Relaxed structures: Al0.625Ga0.375N/Al0.75Ga0.25N on AlN(0001)

Each layer is strained to the substrate's lattice, and an alloy is one quasirandom cell.

A superlattice of the two layers (Al32Ga16N48), relaxed in r2SCAN:
96
Lattice="6.204 0 0 -3.102 5.3728 0 0 0 30.3865" pbc="T T T"
N -0.001 1.744 0.615
N 3.103 1.747 0.607
N -1.554 4.521 0.6
N 1.554 4.521 0.661
Ga -0.007 3.575 1.25
Al 1.552 0.899 1.25
Al 4.652 0.907 1.262
Ga 3.109 3.573 1.256
N 1.552 0.933 3.157
N 4.652 0.937 3.164
N -0.003 3.545 3.191
N 3.105 3.544 3.195
Al 0.001 1.786 3.795
Al 3.101 1.785 3.798
Ga -1.55 4.483 3.827
Ga 1.551 4.482 3.82
N 0.001 1.829 5.686
N 3.102 1.829 5.688
N -1.551 4.441 5.78
N 1.551 4.44 5.776
Ga 1.551 0.905 6.366
Ga 4.654 0.905 6.363
Al 0.001 3.573 6.369
Al 3.102 3.574 6.368
N 1.551 0.901 8.314
N 4.654 0.901 8.312
N 0.001 3.574 8.268
N 3.102 3.575 8.268
Al 0 1.793 8.896
Al 3.102 1.792 8.893
Al -1.55 4.474 8.87
Al 1.551 4.474 8.87
N 0 1.753 10.783
N 3.103 1.753 10.779
N -1.55 4.517 10.759
N 1.551 4.518 10.759
Al 1.553 0.901 11.402
Al 4.652 0.901 11.404
Ga 0 3.582 11.414
Ga 3.102 3.58 11.409
N 1.554 0.939 13.303
N 4.651 0.938 13.307
N 3.102 3.542 13.35
N 0.001 3.545 13.359
Al 0.001 1.777 13.948
Al 3.101 1.781 13.957
Ga -1.554 4.492 13.968
Ga 1.554 4.49 13.973
N 0.002 1.742 15.846
N 3.1 1.784 15.868
N -1.585 4.5 15.911
N 1.585 4.498 15.92
Al 1.552 0.9 16.501
Al 4.653 0.904 16.493
Ga -0.003 3.569 16.501
Al 3.105 3.57 16.495
N 1.55 0.896 18.407
N 4.654 0.936 18.387
N -0.033 3.56 18.441
N 3.137 3.56 18.382
Al 0.001 1.786 19.02
Al 3.102 1.793 19.005
Al -1.557 4.477 19.02
Ga 1.558 4.477 19.028
N -0.001 1.828 20.904
N 3.101 1.832 20.891
N -1.554 4.439 20.919
N 1.552 4.44 20.98
Ga 1.553 0.896 21.555
Ga 4.649 0.904 21.567
Al -0.008 3.58 21.557
Al 3.108 3.578 21.559
N 1.553 0.897 23.505
N 4.65 0.9 23.516
N -0.003 3.58 23.459
N 3.104 3.577 23.455
Al 0.001 1.794 24.078
Al 3.1 1.797 24.09
Al -1.554 4.474 24.069
Al 1.553 4.471 24.067
N 0.003 1.753 25.959
N 3.099 1.793 25.981
N -1.586 4.496 25.956
N 1.585 4.492 25.96
Al 1.551 0.896 26.581
Al 4.653 0.899 26.571
Ga -0.003 3.58 26.592
Al 3.104 3.579 26.584
N 1.551 0.896 28.48
N 4.654 0.938 28.459
N -0.033 3.56 28.536
N 3.137 3.561 28.475
Al 0.001 1.777 29.105
Al 3.102 1.785 29.093
Al -1.557 4.487 29.101
Ga 1.558 4.487 29.109
